Relaxed structures: BaBi2O6

Films of BaBi2O6 with (010) faces were cut to different thicknesses. Each has the bulk's composition, and bare surfaces. Indices refer to the conventional cell of the ordered crystal (Fddd). The in-plane lattice was held at the bulk's, and all atoms relaxed.

BaBi2O6 (Fddd), relaxed in PBEsol:
{"group": "Fddd", "origin": 2, "cell": {"a": 7.943, "b": 8.098, "c": 19.294}, "sites": [["Ba", "8b", 0.125, 0.125, 0.625], ["Bi", "16g", 0.125, 0.125, 0.0404], ["O", "16e", 0.0448, 0.375, 0.375], ["O", "32h", 0.0872, 0.3672, 0.5274]]}

BaBi2O6 (Fddd), relaxed in r2SCAN+rVV10:
{"group": "Fddd", "origin": 2, "cell": {"a": 7.931, "b": 8.084, "c": 19.234}, "sites": [["Ba", "8b", 0.125, 0.125, 0.625], ["Bi", "16g", 0.125, 0.125, 0.0403], ["O", "16e", 0.0434, 0.375, 0.375], ["O", "32h", 0.0879, 0.3685, 0.5268]]}

The (010) surface of BaBi2O6 (Fddd), 4.0 Å film, relaxed in HSE06:
18
Lattice="7.9219 0 0 -3.9609 9.6083 0 0 0 15.15" pbc="T T F"
O 4.309 1.948 6.427
O -0.435 1.975 6.388
O 4.396 7.633 6.388
O -0.348 7.66 6.427
O 4.63 4.751 6.503
O -0.669 4.858 6.503
Bi 5.986 3.176 6.735
Bi -2.025 6.432 6.735
Ba 1.98 4.804 7.236
Ba 0 0 7.914
Bi 3.917 1.628 8.415
Bi 0.044 7.98 8.415
O 5.272 0.054 8.647
O -1.311 9.555 8.647
O 5.593 2.856 8.723
O -1.632 6.752 8.723
O 2.415 2.829 8.762
O 1.546 6.78 8.762

The (010) surface of BaBi2O6 (Fddd), 4.0 Å film, relaxed in PBEsol:
18
Lattice="7.9431 0 0 -3.9715 9.6468 0 0 0 15.15" pbc="T T F"
O -0.386 1.972 6.444
O 4.335 1.963 6.381
O -0.363 7.683 6.381
O 4.357 7.675 6.444
O 4.62 4.775 6.522
O -0.649 4.872 6.522
Bi 6.03 3.183 6.761
Bi -2.058 6.464 6.761
Ba 1.986 4.823 7.212
Ba 0 0 7.938
Bi 3.899 1.64 8.389
Bi 0.072 8.007 8.389
O 5.309 0.049 8.628
O -1.337 9.598 8.628
O 2.371 2.852 8.706
O 1.6 6.795 8.706
O 5.594 2.86 8.769
O -1.622 6.787 8.769

The (010) surface of BaBi2O6 (Fddd), 4.0 Å film, relaxed in r2SCAN:
18
Lattice="7.9601 0 0 -3.98 9.646 0 0 0 15.15" pbc="T T F"
O -0.393 1.989 6.435
O 4.344 1.95 6.404
O -0.364 7.696 6.404
O 4.373 7.657 6.435
O 4.644 4.767 6.503
O -0.664 4.879 6.503
Bi 6.032 3.183 6.742
Bi -2.052 6.463 6.742
Ba 1.99 4.823 7.176
Ba 0 0 7.974
Bi 3.918 1.64 8.408
Bi 0.062 8.006 8.408
O 5.306 0.056 8.647
O -1.326 9.59 8.647
O 2.383 2.834 8.715
O 5.607 2.873 8.746
O -1.626 6.773 8.746
O 1.597 6.812 8.715

The (010) surface of BaBi2O6 (Fddd), 4.0 Å film, relaxed in r2SCAN+rVV10:
18
Lattice="7.9307 0 0 -3.9654 9.6173 0 0 0 15.15" pbc="T T F"
O 4.33 1.936 6.404
O -0.374 1.986 6.445
O 4.339 7.631 6.445
O -0.364 7.682 6.404
O 4.624 4.748 6.497
O -0.659 4.869 6.497
Bi 6.015 3.172 6.743
Bi -2.049 6.446 6.743
Ba 1.983 4.809 7.16
Ba 0 0 7.99
Bi 3.899 1.637 8.407
Bi 0.067 7.98 8.407
O 5.29 0.06 8.653
O 2.357 2.823 8.705
O 5.584 2.873 8.746
O -1.618 6.744 8.746
O 1.609 6.795 8.705
O -1.324 9.557 8.653

The (010) surface of BaBi2O6 (Fddd), 6.1 Å film, relaxed in HSE06:
27
Lattice="7.9219 0 0 -3.9609 9.6083 0 0 0 17.1745" pbc="T T F"
O 4.645 4.738 6.304
O -0.684 4.871 6.304
O -0.468 1.953 6.463
O 4.429 7.655 6.463
O 4.209 1.977 6.574
Bi 5.944 3.157 6.644
Ba 1.98 4.804 6.625
Bi -1.983 6.451 6.644
O -0.248 7.631 6.574
O 2.329 3.06 8.502
O 1.632 6.548 8.502
Ba 0 0 8.587
O 2.63 0 8.587
O 5.292 0 8.587
Bi 3.961 1.62 8.587
Bi 0 7.988 8.587
O 5.593 3.06 8.672
O -1.632 6.548 8.672
Bi 1.978 3.157 10.531
Ba -1.98 4.804 10.549
Bi 1.983 6.451 10.531
O 3.713 1.977 10.601
O 0.248 7.631 10.601
O 0.468 1.953 10.712
O 3.493 7.655 10.712
O 3.277 4.738 10.87
O 0.684 4.871 10.87

The (010) surface of BaBi2O6 (Fddd), 6.1 Å film, relaxed in PBEsol:
27
Lattice="7.9431 0 0 -3.9715 9.6468 0 0 0 17.1745" pbc="T T F"
O 4.635 4.769 6.324
O -0.664 4.877 6.324
O 4.247 1.992 6.539
O -0.276 7.655 6.539
O -0.404 1.944 6.557
Ba 1.986 4.823 6.627
O 4.375 7.703 6.557
Bi 6.007 3.167 6.674
Bi -2.036 6.48 6.674
O 2.336 3.082 8.453
O 1.635 6.565 8.453
Ba 0 0 8.587
O 2.618 0 8.587
O 5.325 0 8.587
Bi 3.972 1.634 8.587
Bi 0 8.013 8.587
O 5.607 3.082 8.721
O -1.635 6.565 8.721
Bi 1.936 3.167 10.501
Ba -1.986 4.823 10.547
Bi 2.036 6.48 10.501
O 0.404 1.944 10.618
O 3.696 1.992 10.635
O 0.276 7.655 10.635
O 3.568 7.703 10.618
O 3.308 4.769 10.851
O 0.664 4.877 10.851

The (010) surface of BaBi2O6 (Fddd), 6.1 Å film, relaxed in r2SCAN:
27
Lattice="7.9601 0 0 -3.98 9.646 0 0 0 17.1745" pbc="T T F"
O 4.658 4.764 6.322
O -0.678 4.882 6.322
O -0.424 1.958 6.513
O 4.247 1.987 6.548
O -0.267 7.659 6.548
O 4.404 7.688 6.513
Ba 1.99 4.823 6.606
Bi 6.002 3.165 6.655
Bi -2.022 6.481 6.655
O 2.338 3.069 8.478
O 1.642 6.577 8.478
Ba 0 0 8.587
O 2.636 0 8.587
O 5.324 0 8.587
Bi 3.98 1.631 8.587
Bi 0 8.015 8.587
O 5.622 3.069 8.696
O -1.642 6.577 8.696
Bi 1.958 3.165 10.52
Bi 2.022 6.481 10.52
O 3.713 1.987 10.626
Ba -1.99 4.823 10.569
O 0.267 7.659 10.626
O 0.424 1.958 10.661
O 3.556 7.688 10.661
O 3.302 4.764 10.853
O 0.678 4.882 10.853

The (010) surface of BaBi2O6 (Fddd), 6.1 Å film, relaxed in r2SCAN+rVV10:
27
Lattice="7.9307 0 0 -3.9654 9.6173 0 0 0 17.1745" pbc="T T F"
O 4.638 4.745 6.334
O -0.673 4.873 6.334
O -0.396 1.957 6.533
O 4.239 1.976 6.549
O -0.274 7.641 6.549
O 4.361 7.661 6.533
Ba 1.983 4.809 6.604
Bi 5.992 3.153 6.666
Bi -2.026 6.464 6.666
O 2.326 3.059 8.471
O 1.639 6.558 8.471
Ba 0 0 8.587
O 2.623 0 8.587
O 5.308 0 8.587
Bi 3.965 1.628 8.587
Bi 0 7.99 8.587
O 5.604 3.059 8.704
O -1.639 6.558 8.704
Bi 1.939 3.153 10.509
Bi 2.026 6.464 10.509
O 0.396 1.957 10.642
O 3.691 1.976 10.625
Ba -1.983 4.809 10.571
O 0.274 7.641 10.625
O 3.57 7.661 10.642
O 3.292 4.745 10.841
O 0.673 4.873 10.841

The (010) surface of BaBi2O6 (Fddd), 8.1 Å film, relaxed in HSE06:
36
Lattice="7.9219 0 0 -3.9609 9.6083 0 0 0 19.199" pbc="T T F"
O -0.574 1.913 6.381
O -0.677 4.819 6.362
O 4.638 4.789 6.362
O 4.535 7.696 6.381
O 4.133 2.045 6.546
O -0.172 7.563 6.546
Bi 5.901 3.172 6.687
Bi -1.94 6.436 6.687
Ba 1.98 4.804 6.758
Ba 0 0 8.179
O 5.288 0.022 8.559
Bi 3.925 1.62 8.557
O 2.267 2.962 8.582
O 1.694 6.647 8.582
Bi 0.036 7.988 8.557
O -1.327 9.586 8.559
O 5.528 3.021 8.704
O -1.567 6.588 8.704
O 0.413 1.783 10.495
O 3.547 7.825 10.495
O 3.675 1.843 10.617
Bi 2.016 3.184 10.642
O 0.653 4.782 10.64
O 3.308 4.826 10.64
Bi 1.945 6.425 10.642
O 0.286 7.766 10.617
Ba -1.98 4.804 11.02
Ba 3.961 0 12.441
Bi 0.04 1.632 12.512
Bi 3.92 7.976 12.512
O 1.809 2.759 12.653
O 2.152 6.849 12.653
O 1.303 0.015 12.836
O 6.515 2.891 12.818
O -2.554 6.717 12.818
O 2.658 9.593 12.836

The (010) surface of BaBi2O6 (Fddd), 8.1 Å film, relaxed in PBEsol:
36
Lattice="7.9431 0 0 -3.9715 9.6468 0 0 0 19.199" pbc="T T F"
O -0.512 1.905 6.45
O -0.655 4.833 6.372
O 4.627 4.814 6.372
O 4.484 7.742 6.45
O 4.167 2.062 6.516
O -0.195 7.585 6.516
Bi 5.961 3.183 6.71
Bi -1.989 6.464 6.71
Ba 1.986 4.823 6.781
Ba 0 0 8.207
O 5.324 0.018 8.561
Bi 3.945 1.632 8.557
O 2.266 2.976 8.553
O 1.706 6.671 8.553
Bi 0.026 8.015 8.557
O -1.353 9.629 8.561
O 5.557 3.047 8.75
O -1.586 6.6 8.75
O 0.4 1.776 10.449
O 3.571 7.87 10.449
O 3.691 1.847 10.646
Bi 2.012 3.192 10.642
O 0.633 4.806 10.638
O 3.338 4.841 10.638
Bi 1.96 6.455 10.642
O 0.28 7.8 10.646
Ba -1.986 4.823 10.992
Ba 3.972 0 12.418
Bi -0.003 1.641 12.489
Bi 3.975 8.006 12.489
O 1.791 2.761 12.683
O 6.469 2.918 12.749
O -2.498 6.729 12.749
O 2.181 6.886 12.683
O 1.33 0.01 12.827
O 2.641 9.637 12.827

The (010) surface of BaBi2O6 (Fddd), 8.1 Å film, relaxed in r2SCAN:
36
Lattice="7.9601 0 0 -3.98 9.646 0 0 0 19.199" pbc="T T F"
O -0.531 1.921 6.41
O -0.67 4.839 6.361
O 4.65 4.807 6.361
O 4.511 7.725 6.41
O 4.17 2.049 6.525
O -0.19 7.597 6.525
Bi 5.956 3.181 6.686
Ba 1.99 4.823 6.746
Bi -1.976 6.465 6.686
Ba 0 0 8.216
O 5.322 0.021 8.574
Bi 3.952 1.631 8.559
O 2.269 2.961 8.561
O 1.711 6.685 8.561
Bi 0.028 8.015 8.559
O -1.342 9.625 8.574
O 5.568 3.041 8.72
O -1.588 6.605 8.72
O 0.402 1.782 10.479
O 3.578 7.864 10.479
O 3.701 1.862 10.638
Bi 2.018 3.192 10.64
O 0.649 4.802 10.625
O 3.332 4.844 10.625
Bi 1.962 6.454 10.64
O 0.279 7.784 10.638
Ba -1.99 4.823 10.983
Ba 3.98 0 12.453
Bi 0.014 1.642 12.513
Bi 3.966 8.004 12.513
O 1.8 2.774 12.674
O 2.18 6.872 12.674
O 1.32 0.016 12.838
O 6.501 2.902 12.789
O -2.521 6.744 12.789
O 2.66 9.63 12.838

The (010) surface of BaBi2O6 (Fddd), 8.1 Å film, relaxed in r2SCAN+rVV10:
36
Lattice="7.9307 0 0 -3.9654 9.6173 0 0 0 19.199" pbc="T T F"
O -0.488 1.929 6.436
O -0.665 4.838 6.381
O 4.63 4.78 6.381
O 4.453 7.688 6.436
O 4.179 2.023 6.537
O -0.214 7.594 6.537
Bi 5.953 3.169 6.705
Bi -1.987 6.448 6.705
Ba 1.983 4.809 6.755
Ba 0 0 8.238
O 5.306 0.019 8.602
Bi 3.945 1.626 8.57
O 2.258 2.944 8.554
O 1.707 6.673 8.554
Bi 0.021 7.991 8.57
O -1.341 9.599 8.602
O 5.559 3.034 8.736
O -1.594 6.583 8.736
O 0.389 1.774 10.463
O 3.577 7.843 10.463
O 3.69 1.865 10.645
Bi 2.003 3.182 10.629
O 0.642 4.79 10.597
O 3.324 4.827 10.597
Bi 1.962 6.435 10.629
O 0.275 7.753 10.645
Ba -1.983 4.809 10.961
Ba 3.965 0 12.444
Bi -0.005 1.639 12.494
Bi 3.97 7.978 12.494
O 1.769 2.786 12.662
O 2.196 6.831 12.662
O 1.318 0.029 12.818
O 6.436 2.879 12.763
O -2.47 6.738 12.763
O 2.648 9.588 12.818
